Relaxed surfaces of Ta4CN3 (Pm-3m)

Miller indices refer to the conventional cell with roughly a = 4.4 Å. A slab's termination, or an adsorbate's site, needn't be the most stable one. Unless it was free, the lattice is the bulk crystal's, which may come from another functional.

A (100) slab (3 C, 9 N and 12 Ta atoms), relaxed in r2SCAN with the first 8 atoms held:
24
Lattice="4.4123 0 0 0 4.4123 0 0 0 25.9307" pbc="T T F"
Ta 0 0 11.862
N 2.206 0 11.862
N 0 2.206 11.862
Ta 2.206 2.206 11.862
N 0 0 14.068
Ta 2.206 0 14.068
Ta 0 2.206 14.068
C 2.206 2.206 14.068
N 2.206 0 7.28
N 0 2.206 7.28
Ta 0 0 7.614
Ta 2.206 2.206 7.582
Ta 2.206 0 9.598
Ta 0 2.206 9.598
N 0 0 9.692
C 2.206 2.206 9.668
N 2.206 0 16.263
N 0 2.206 16.263
Ta 2.206 2.206 16.291
Ta 0 0 16.383
Ta 2.206 0 18.357
Ta 0 2.206 18.357
N 0 0 18.615
C 2.206 2.206 18.733

A (310) slab (8 C, 24 N and 32 Ta atoms), relaxed in r2SCAN with the first 24 atoms held:
64
Lattice="4.4123 0 0 0 13.9528 0 0 0 25.3646" pbc="T T F"
Ta 0 1.395 10.938
N 2.206 1.395 10.938
Ta 0 8.372 10.938
C 2.206 8.372 10.938
N 0 6.279 11.636
Ta 2.206 6.279 11.636
N 0 13.255 11.636
Ta 2.206 13.255 11.636
Ta 0 4.186 12.333
C 2.206 4.186 12.333
Ta 0 11.162 12.333
N 2.206 11.162 12.333
N 0 2.093 13.031
Ta 2.206 2.093 13.031
N 0 9.069 13.031
Ta 2.206 9.069 13.031
Ta 0 0 13.729
C 2.206 0 13.729
Ta 0 6.976 13.729
N 2.206 6.976 13.729
N 0 4.883 14.426
Ta 2.206 4.883 14.426
N 0 11.86 14.426
Ta 2.206 11.86 14.426
N 0 4.81 7.535
N 0 11.737 7.539
Ta 2.206 4.754 7.709
Ta 2.206 11.693 7.723
C 2.206 2.692 7.838
N 2.206 9.621 7.862
Ta 0 2.803 8.329
Ta 0 9.79 8.395
N 0 0.74 8.735
N 0 7.701 8.709
Ta 2.206 0.877 8.923
Ta 2.206 7.837 8.915
Ta 0 5.778 9.4
Ta 0 12.794 9.413
C 2.206 12.632 9.538
N 2.206 5.674 9.56
Ta 2.206 3.52 10.187
Ta 2.206 10.478 10.193
N 0 3.569 10.268
N 0 10.552 10.306
N 2.206 2.715 15.081
C 2.206 9.706 15.091
Ta 0 2.781 15.202
Ta 0 9.715 15.196
N 0 0.598 15.824
N 0 7.548 15.811
Ta 2.206 0.457 15.896
Ta 2.206 7.466 15.92
Ta 0 12.35 16.439
Ta 0 5.369 16.457
N 2.206 12.503 16.651
C 2.206 5.557 16.77
Ta 2.206 3.428 17.029
Ta 2.206 10.427 17.036
N 0 3.549 17.424
N 0 10.583 17.511
Ta 0 1.526 17.642
Ta 0 8.516 17.614
N 2.206 8.483 17.847
C 2.206 1.432 17.916
